Relaxed structures from a DFT study of these cases:
- a 2-atom Ni cluster on bare TiN(100)
- a single Ni adatom on bare TiN(100)
- a 3-atom Ni cluster on bare TiN(100)
- a 4-atom Ni cluster on bare TiN(100)
- a 5-atom Ni cluster on bare TiN(100)
- a 6-atom Ni cluster on bare TiN(100)

They can include metastable forms and reference structures, such as a clean host or a free molecule. Learned potentials proposed many of the starting structures, and made any amorphous part.

A slab (N52Ni5Ti52), relaxed in RPBE with the first 52 atoms held:
109
Lattice="10.77 0 0 0 10.77 0 0 0 24.9" pbc="T T F"
N 0 0 2
Ti 2.071 0.414 2
N 4.142 0.828 2
Ti 6.214 1.243 2
N 8.285 1.657 2
Ti 10.356 2.071 2
N 1.657 2.485 2
Ti 3.728 2.9 2
N 5.799 3.314 2
Ti 7.87 3.728 2
N 9.942 4.142 2
Ti 1.243 4.556 2
N 3.314 4.971 2
Ti 5.385 5.385 2
N 7.456 5.799 2
Ti 9.527 6.214 2
N 0.828 6.628 2
Ti 2.9 7.042 2
N 4.971 7.456 2
Ti 7.042 7.87 2
N 9.113 8.285 2
Ti 0.414 8.699 2
N 2.485 9.113 2
Ti 4.556 9.527 2
N 6.628 9.942 2
Ti 8.699 10.356 2
Ti 0 0 4.112
N 2.071 0.414 4.112
Ti 4.142 0.828 4.112
N 6.214 1.243 4.112
Ti 8.285 1.657 4.112
N 10.356 2.071 4.112
Ti 1.657 2.485 4.112
N 3.728 2.9 4.112
Ti 5.799 3.314 4.112
N 7.87 3.728 4.112
Ti 9.942 4.142 4.112
N 1.243 4.556 4.112
Ti 3.314 4.971 4.112
N 5.385 5.385 4.112
Ti 7.456 5.799 4.112
N 9.527 6.214 4.112
Ti 0.828 6.628 4.112
N 2.9 7.042 4.112
Ti 4.971 7.456 4.112
N 7.042 7.87 4.112
Ti 9.113 8.285 4.112
N 0.414 8.699 4.112
Ti 2.485 9.113 4.112
N 4.556 9.527 4.112
Ti 6.628 9.942 4.112
N 8.699 10.356 4.112
Ti 3.728 2.905 6.249
N 10.768 0.003 6.301
Ti 2.065 0.412 6.256
N 4.145 0.827 6.273
Ti 6.215 1.24 6.255
N 8.286 1.656 6.284
Ti 10.36 2.086 6.287
N 1.661 2.481 6.309
N 5.8 3.314 6.27
Ti 7.874 3.728 6.261
N 9.935 4.143 6.315
Ti 1.24 4.547 6.267
N 3.318 4.973 6.298
Ti 5.384 5.389 6.261
N 7.455 5.801 6.285
Ti 9.53 6.212 6.273
N 0.829 6.629 6.273
Ti 2.898 7.04 6.289
N 4.969 7.455 6.282
Ti 7.039 7.872 6.264
N 9.108 8.283 6.305
Ti 0.415 8.698 6.272
N 2.488 9.113 6.301
Ti 4.557 9.521 6.263
N 6.628 9.941 6.272
Ti 8.702 10.354 6.262
Ti 4.161 0.832 8.297
Ti 8.248 1.635 8.317
Ti 5.802 3.307 8.293
N 1.282 4.54 8.32
Ti 7.424 5.795 8.315
Ti 4.991 7.461 8.316
Ti 6.613 9.947 8.298
Ti 10.758 0.004 8.365
N 10.316 2.033 8.432
Ti 1.728 2.457 8.398
Ti 9.867 4.146 8.419
Ti 3.37 4.958 8.366
Ti 0.831 6.631 8.37
Ti 9.046 8.302 8.367
N 0.406 8.749 8.352
Ti 2.54 9.157 8.358
N 2.094 0.417 8.454
N 6.208 1.241 8.475
N 3.745 2.888 8.466
N 7.85 3.726 8.457
N 5.394 5.379 8.481
N 9.477 6.207 8.501
N 2.946 7.05 8.515
N 7.032 7.877 8.483
N 4.567 9.535 8.478
N 8.676 10.358 8.46
Ni 10.644 2.502 10.198
Ni 1.165 4.531 10.167
Ni 0.436 8.51 10.156
Ni 10.259 6.279 10.297
Ni 2.143 6.787 10.293

A slab (N52Ni5Ti52), relaxed in RPBE with the first 52 atoms held:
109
Lattice="10.77 0 0 0 10.77 0 0 0 24.9" pbc="T T F"
N 0 0 2
Ti 2.071 0.414 2
N 4.142 0.828 2
Ti 6.214 1.243 2
N 8.285 1.657 2
Ti 10.356 2.071 2
N 1.657 2.485 2
Ti 3.728 2.9 2
N 5.799 3.314 2
Ti 7.87 3.728 2
N 9.942 4.142 2
Ti 1.243 4.556 2
N 3.314 4.971 2
Ti 5.385 5.385 2
N 7.456 5.799 2
Ti 9.527 6.214 2
N 0.828 6.628 2
Ti 2.9 7.042 2
N 4.971 7.456 2
Ti 7.042 7.87 2
N 9.113 8.285 2
Ti 0.414 8.699 2
N 2.485 9.113 2
Ti 4.556 9.527 2
N 6.628 9.942 2
Ti 8.699 10.356 2
Ti 0 0 4.112
N 2.071 0.414 4.112
Ti 4.142 0.828 4.112
N 6.214 1.243 4.112
Ti 8.285 1.657 4.112
N 10.356 2.071 4.112
Ti 1.657 2.485 4.112
N 3.728 2.9 4.112
Ti 5.799 3.314 4.112
N 7.87 3.728 4.112
Ti 9.942 4.142 4.112
N 1.243 4.556 4.112
Ti 3.314 4.971 4.112
N 5.385 5.385 4.112
Ti 7.456 5.799 4.112
N 9.527 6.214 4.112
Ti 0.828 6.628 4.112
N 2.9 7.042 4.112
Ti 4.971 7.456 4.112
N 7.042 7.87 4.112
Ti 9.113 8.285 4.112
N 0.414 8.699 4.112
Ti 2.485 9.113 4.112
N 4.556 9.527 4.112
Ti 6.628 9.942 4.112
N 8.699 10.356 4.112
N -0.001 0.002 6.292
Ti 2.072 0.41 6.257
N 4.144 0.829 6.273
Ti 6.213 1.243 6.263
N 8.283 1.657 6.274
Ti 10.355 2.075 6.257
N 1.658 2.483 6.292
Ti 3.729 2.897 6.263
N 5.799 3.313 6.274
Ti 7.868 3.727 6.263
N 9.939 4.139 6.304
Ti 1.245 4.555 6.273
N 3.317 4.968 6.304
Ti 5.381 5.384 6.257
N 7.454 5.799 6.292
Ti 9.526 6.211 6.273
N 0.828 6.628 6.292
Ti 2.901 7.044 6.274
N 4.973 7.457 6.292
Ti 7.046 7.871 6.257
N 9.11 8.287 6.304
Ti 0.412 8.7 6.273
N 2.488 9.116 6.304
Ti 4.559 9.528 6.263
N 6.628 9.943 6.273
Ti 8.698 10.358 6.264
Ti 10.76 0.033 8.328
Ti 4.154 0.84 8.301
Ti 8.273 1.646 8.301
Ti 1.667 2.453 8.327
Ti 5.81 3.303 8.301
Ti 7.424 5.789 8.327
Ti 5.003 7.466 8.327
Ti 6.617 9.953 8.301
Ti 9.902 4.083 8.368
N 1.252 4.505 8.383
Ti 3.373 4.931 8.368
N 9.476 6.204 8.383
Ti 0.828 6.628 8.384
N 2.951 7.052 8.383
Ti 9.054 8.325 8.368
N 0.405 8.75 8.383
Ti 2.525 9.172 8.368
N 2.08 0.421 8.479
N 6.213 1.243 8.477
N 10.347 2.064 8.479
N 3.74 2.887 8.474
N 7.858 3.716 8.475
N 5.392 5.376 8.479
N 7.035 7.88 8.479
N 4.569 9.539 8.474
N 8.687 10.368 8.475
Ni 1.168 4.928 10.197
Ni 9.897 6.287 10.197
Ni 2.529 6.97 10.197
Ni 0.486 8.33 10.198
Ni 0.828 6.629 11.859

A slab (N52Ni6Ti52), relaxed in r2SCAN+rVV10 with the first 52 atoms held:
110
Lattice="10.77 0 0 0 10.77 0 0 0 24.9" pbc="T T F"
N 0 0 2
Ti 2.071 0.414 2
N 4.142 0.828 2
Ti 6.214 1.243 2
N 8.285 1.657 2
Ti 10.356 2.071 2
N 1.657 2.485 2
Ti 3.728 2.9 2
N 5.799 3.314 2
Ti 7.87 3.728 2
N 9.942 4.142 2
Ti 1.243 4.556 2
N 3.314 4.971 2
Ti 5.385 5.385 2
N 7.456 5.799 2
Ti 9.527 6.214 2
N 0.828 6.628 2
Ti 2.9 7.042 2
N 4.971 7.456 2
Ti 7.042 7.87 2
N 9.113 8.285 2
Ti 0.414 8.699 2
N 2.485 9.113 2
Ti 4.556 9.527 2
N 6.628 9.942 2
Ti 8.699 10.356 2
Ti 0 0 4.112
N 2.071 0.414 4.112
Ti 4.142 0.828 4.112
N 6.214 1.243 4.112
Ti 8.285 1.657 4.112
N 10.356 2.071 4.112
Ti 1.657 2.485 4.112
N 3.728 2.9 4.112
Ti 5.799 3.314 4.112
N 7.87 3.728 4.112
Ti 9.942 4.142 4.112
N 1.243 4.556 4.112
Ti 3.314 4.971 4.112
N 5.385 5.385 4.112
Ti 7.456 5.799 4.112
N 9.527 6.214 4.112
Ti 0.828 6.628 4.112
N 2.9 7.042 4.112
Ti 4.971 7.456 4.112
N 7.042 7.87 4.112
Ti 9.113 8.285 4.112
N 0.414 8.699 4.112
Ti 2.485 9.113 4.112
N 4.556 9.527 4.112
Ti 6.628 9.942 4.112
N 8.699 10.356 4.112
Ti 2.067 0.407 6.214
N 4.143 0.827 6.239
Ti 6.219 1.246 6.218
Ti 10.353 2.075 6.249
Ti 3.728 2.899 6.211
N 5.801 3.314 6.247
N 9.939 4.138 6.23
Ti 1.252 4.552 6.203
Ti 5.385 5.385 6.208
Ti 9.518 6.218 6.203
N 0.831 6.631 6.23
N 4.969 7.456 6.247
Ti 7.042 7.871 6.211
Ti 0.417 8.695 6.249
Ti 4.551 9.524 6.218
N 6.627 9.943 6.239
Ti 8.703 10.363 6.214
N 0 0 6.259
N 8.283 1.658 6.262
N 1.661 2.477 6.264
Ti 7.873 3.729 6.253
N 3.321 4.969 6.264
N 7.449 5.801 6.264
Ti 2.897 7.041 6.253
N 9.109 8.293 6.264
N 2.487 9.112 6.263
Ti 4.159 0.831 8.236
Ti 6.611 9.939 8.236
Ti 0 0 8.281
Ti 8.243 1.611 8.291
N 10.36 2.023 8.343
Ti 1.715 2.454 8.309
Ti 5.782 3.305 8.254
Ti 9.955 4.16 8.287
N 1.265 4.54 8.253
Ti 3.357 4.938 8.309
Ti 7.413 5.832 8.309
N 9.505 6.231 8.253
Ti 0.815 6.61 8.287
Ti 4.987 7.465 8.254
Ti 9.055 8.316 8.309
N 0.41 8.747 8.343
Ti 2.527 9.159 8.291
N 2.088 0.414 8.382
N 6.206 1.235 8.388
N 3.736 2.889 8.396
N 7.816 3.715 8.357
N 5.385 5.385 8.377
N 2.954 7.055 8.358
N 7.034 7.881 8.396
N 4.564 9.535 8.388
N 8.682 10.356 8.382
Ni 10.41 2.649 10.067
Ni 8.432 4.011 10.073
Ni 1.018 4.682 10.096
Ni 9.753 6.088 10.097
Ni 2.337 6.759 10.073
Ni 0.36 8.123 10.067

A slab (N52Ni6Ti52, net moment 1.8 μB), relaxed in r2SCAN+rVV10 with the first 52 atoms held:
110
Lattice="10.77 0 0 0 10.77 0 0 0 24.9" pbc="T T F"
N 0 0 2
Ti 2.071 0.414 2
N 4.142 0.828 2
Ti 6.214 1.243 2
N 8.285 1.657 2
Ti 10.356 2.071 2
N 1.657 2.485 2
Ti 3.728 2.9 2
N 5.799 3.314 2
Ti 7.87 3.728 2
N 9.942 4.142 2
Ti 1.243 4.556 2
N 3.314 4.971 2
Ti 5.385 5.385 2
N 7.456 5.799 2
Ti 9.527 6.214 2
N 0.828 6.628 2
Ti 2.9 7.042 2
N 4.971 7.456 2
Ti 7.042 7.87 2
N 9.113 8.285 2
Ti 0.414 8.699 2
N 2.485 9.113 2
Ti 4.556 9.527 2
N 6.628 9.942 2
Ti 8.699 10.356 2
Ti 0 0 4.112
N 2.071 0.414 4.112
Ti 4.142 0.828 4.112
N 6.214 1.243 4.112
Ti 8.285 1.657 4.112
N 10.356 2.071 4.112
Ti 1.657 2.485 4.112
N 3.728 2.9 4.112
Ti 5.799 3.314 4.112
N 7.87 3.728 4.112
Ti 9.942 4.142 4.112
N 1.243 4.556 4.112
Ti 3.314 4.971 4.112
N 5.385 5.385 4.112
Ti 7.456 5.799 4.112
N 9.527 6.214 4.112
Ti 0.828 6.628 4.112
N 2.9 7.042 4.112
Ti 4.971 7.456 4.112
N 7.042 7.87 4.112
Ti 9.113 8.285 4.112
N 0.414 8.699 4.112
Ti 2.485 9.113 4.112
N 4.556 9.527 4.112
Ti 6.628 9.942 4.112
N 8.699 10.356 4.112
Ti 2.069 0.408 6.213
N 4.143 0.83 6.238
Ti 6.214 1.244 6.222
N 8.283 1.655 6.238
Ti 10.352 2.072 6.208
Ti 3.73 2.899 6.222
N 5.801 3.314 6.239
Ti 7.869 3.731 6.22
Ti 1.243 4.556 6.24
Ti 5.38 5.385 6.212
Ti 9.526 6.216 6.231
N 0.832 6.625 6.238
Ti 2.899 7.044 6.239
Ti 7.051 7.872 6.214
Ti 0.409 8.699 6.231
Ti 4.559 9.53 6.216
N 6.627 9.943 6.239
Ti 8.699 10.353 6.222
N 10.768 0.002 6.259
N 1.657 2.481 6.253
N 9.939 4.137 6.267
N 3.317 4.967 6.268
N 7.453 5.8 6.26
N 4.975 7.458 6.253
N 9.109 8.289 6.272
N 2.49 9.116 6.267
Ti 4.153 0.84 8.237
Ti 8.273 1.647 8.236
Ti 5.81 3.306 8.238
Ti 6.617 9.953 8.237
Ti 10.755 0.024 8.278
Ti 1.664 2.456 8.259
Ti 9.907 4.088 8.32
N 1.251 4.5 8.295
Ti 3.367 4.934 8.317
Ti 7.429 5.798 8.278
N 9.491 6.198 8.258
Ti 0.837 6.622 8.293
N 2.954 7.055 8.294
Ti 4.998 7.465 8.259
N 0.415 8.738 8.258
Ti 2.524 9.165 8.32
N 2.08 0.419 8.385
N 6.212 1.245 8.389
N 10.347 2.063 8.385
N 3.738 2.89 8.388
N 7.861 3.717 8.382
N 5.393 5.379 8.389
N 7.03 7.883 8.376
Ti 9.052 8.326 8.366
N 4.564 9.54 8.382
N 8.682 10.37 8.373
Ni 1.128 4.988 10.065
Ni 9.779 6.311 10.05
Ni 2.456 6.986 10.066
Ni 0.417 8.428 10.051
Ni 9.486 8.031 11.51
Ni 0.653 6.744 11.594

A slab (N52Ni6Ti52), relaxed in RPBE with the first 52 atoms held:
110
Lattice="10.77 0 0 0 10.77 0 0 0 24.9" pbc="T T F"
N 0 0 2
Ti 2.071 0.414 2
N 4.142 0.828 2
Ti 6.214 1.243 2
N 8.285 1.657 2
Ti 10.356 2.071 2
N 1.657 2.485 2
Ti 3.728 2.9 2
N 5.799 3.314 2
Ti 7.87 3.728 2
N 9.942 4.142 2
Ti 1.243 4.556 2
N 3.314 4.971 2
Ti 5.385 5.385 2
N 7.456 5.799 2
Ti 9.527 6.214 2
N 0.828 6.628 2
Ti 2.9 7.042 2
N 4.971 7.456 2
Ti 7.042 7.87 2
N 9.113 8.285 2
Ti 0.414 8.699 2
N 2.485 9.113 2
Ti 4.556 9.527 2
N 6.628 9.942 2
Ti 8.699 10.356 2
Ti 0 0 4.112
N 2.071 0.414 4.112
Ti 4.142 0.828 4.112
N 6.214 1.243 4.112
Ti 8.285 1.657 4.112
N 10.356 2.071 4.112
Ti 1.657 2.485 4.112
N 3.728 2.9 4.112
Ti 5.799 3.314 4.112
N 7.87 3.728 4.112
Ti 9.942 4.142 4.112
N 1.243 4.556 4.112
Ti 3.314 4.971 4.112
N 5.385 5.385 4.112
Ti 7.456 5.799 4.112
N 9.527 6.214 4.112
Ti 0.828 6.628 4.112
N 2.9 7.042 4.112
Ti 4.971 7.456 4.112
N 7.042 7.87 4.112
Ti 9.113 8.285 4.112
N 0.414 8.699 4.112
Ti 2.485 9.113 4.112
N 4.556 9.527 4.112
Ti 6.628 9.942 4.112
N 8.699 10.356 4.112
Ti 1.247 4.555 6.247
Ti 9.523 6.215 6.246
N 0 0 6.299
Ti 2.067 0.408 6.256
N 4.143 0.827 6.274
Ti 6.218 1.246 6.26
N 8.284 1.658 6.3
Ti 10.354 2.078 6.287
N 1.66 2.48 6.303
Ti 3.727 2.9 6.252
N 5.802 3.314 6.284
Ti 7.875 3.73 6.292
N 9.94 4.139 6.281
N 3.318 4.97 6.304
Ti 5.385 5.385 6.25
N 7.452 5.8 6.304
N 0.83 6.631 6.281
Ti 2.895 7.04 6.292
N 4.968 7.456 6.284
Ti 7.043 7.87 6.252
N 9.11 8.29 6.303
Ti 0.416 8.693 6.287
N 2.486 9.112 6.3
Ti 4.552 9.524 6.26
N 6.627 9.943 6.274
Ti 8.703 10.362 6.256
Ti 0 0 8.349
Ti 4.158 0.831 8.299
Ti 5.781 3.306 8.318
Ti 4.989 7.464 8.318
Ti 6.612 9.939 8.299
Ti 8.242 1.61 8.354
N 10.359 2.025 8.426
Ti 1.713 2.454 8.369
N 7.816 3.715 8.447
Ti 9.947 4.149 8.38
N 1.272 4.535 8.357
Ti 3.357 4.939 8.37
Ti 7.413 5.831 8.37
N 9.498 6.235 8.358
Ti 0.823 6.621 8.379
N 2.954 7.056 8.447
Ti 9.057 8.316 8.369
N 0.411 8.745 8.425
Ti 2.528 9.16 8.354
N 2.089 0.412 8.468
N 6.205 1.234 8.474
N 3.738 2.887 8.484
N 5.385 5.385 8.463
N 7.032 7.883 8.484
N 4.565 9.536 8.474
N 8.681 10.358 8.469
Ni 10.399 2.585 10.203
Ni 8.394 3.98 10.215
Ni 1.02 4.674 10.213
Ni 9.751 6.096 10.214
Ni 2.376 6.79 10.215
Ni 0.371 8.185 10.203

A slab (N52Ni6Ti52, net moment 0.9 μB), relaxed in RPBE with the first 52 atoms held:
110
Lattice="10.77 0 0 0 10.77 0 0 0 24.9" pbc="T T F"
N 0 0 2
Ti 2.071 0.414 2
N 4.142 0.828 2
Ti 6.214 1.243 2
N 8.285 1.657 2
Ti 10.356 2.071 2
N 1.657 2.485 2
Ti 3.728 2.9 2
N 5.799 3.314 2
Ti 7.87 3.728 2
N 9.942 4.142 2
Ti 1.243 4.556 2
N 3.314 4.971 2
Ti 5.385 5.385 2
N 7.456 5.799 2
Ti 9.527 6.214 2
N 0.828 6.628 2
Ti 2.9 7.042 2
N 4.971 7.456 2
Ti 7.042 7.87 2
N 9.113 8.285 2
Ti 0.414 8.699 2
N 2.485 9.113 2
Ti 4.556 9.527 2
N 6.628 9.942 2
Ti 8.699 10.356 2
Ti 0 0 4.112
N 2.071 0.414 4.112
Ti 4.142 0.828 4.112
N 6.214 1.243 4.112
Ti 8.285 1.657 4.112
N 10.356 2.071 4.112
Ti 1.657 2.485 4.112
N 3.728 2.9 4.112
Ti 5.799 3.314 4.112
N 7.87 3.728 4.112
Ti 9.942 4.142 4.112
N 1.243 4.556 4.112
Ti 3.314 4.971 4.112
N 5.385 5.385 4.112
Ti 7.456 5.799 4.112
N 9.527 6.214 4.112
Ti 0.828 6.628 4.112
N 2.9 7.042 4.112
Ti 4.971 7.456 4.112
N 7.042 7.87 4.112
Ti 9.113 8.285 4.112
N 0.414 8.699 4.112
Ti 2.485 9.113 4.112
N 4.556 9.527 4.112
Ti 6.628 9.942 4.112
N 8.699 10.356 4.112
Ti 10.353 2.071 6.249
N 10.768 0.001 6.299
Ti 2.071 0.409 6.255
N 4.143 0.83 6.273
Ti 6.213 1.245 6.264
N 8.283 1.656 6.274
N 1.657 2.482 6.293
Ti 3.731 2.898 6.266
N 5.8 3.314 6.275
Ti 7.868 3.73 6.264
N 9.94 4.139 6.308
Ti 1.245 4.556 6.277
N 3.317 4.968 6.31
Ti 5.381 5.384 6.254
N 7.455 5.8 6.299
Ti 9.526 6.218 6.277
N 0.831 6.625 6.288
Ti 2.9 7.042 6.276
N 4.973 7.458 6.293
Ti 7.049 7.871 6.255
N 9.108 8.289 6.316
Ti 0.407 8.698 6.277
N 2.488 9.114 6.307
Ti 4.56 9.531 6.259
N 6.627 9.943 6.274
Ti 8.698 10.354 6.265
Ti 10.757 0.028 8.346
Ti 4.152 0.839 8.301
Ti 8.274 1.65 8.3
Ti 1.665 2.455 8.33
Ti 5.81 3.305 8.304
Ti 7.425 5.794 8.345
N 9.498 6.194 8.347
Ti 4.998 7.466 8.328
N 0.422 8.734 8.347
Ti 6.615 9.956 8.301
Ti 9.909 4.09 8.381
N 1.248 4.505 8.368
Ti 3.368 4.933 8.387
Ti 0.84 6.62 8.381
N 2.947 7.056 8.367
Ti 9.048 8.329 8.435
Ti 2.523 9.162 8.381
N 2.08 0.42 8.475
N 6.212 1.245 8.477
N 10.346 2.061 8.473
N 3.738 2.89 8.475
N 7.86 3.717 8.473
N 5.393 5.379 8.478
N 7.03 7.883 8.463
N 4.566 9.541 8.47
N 8.682 10.369 8.461
Ni 1.166 4.932 10.19
Ni 9.741 6.345 10.173
Ni 2.524 6.973 10.19
Ni 0.373 8.453 10.173
Ni 0.734 6.692 11.742
Ni 9.555 7.988 11.818
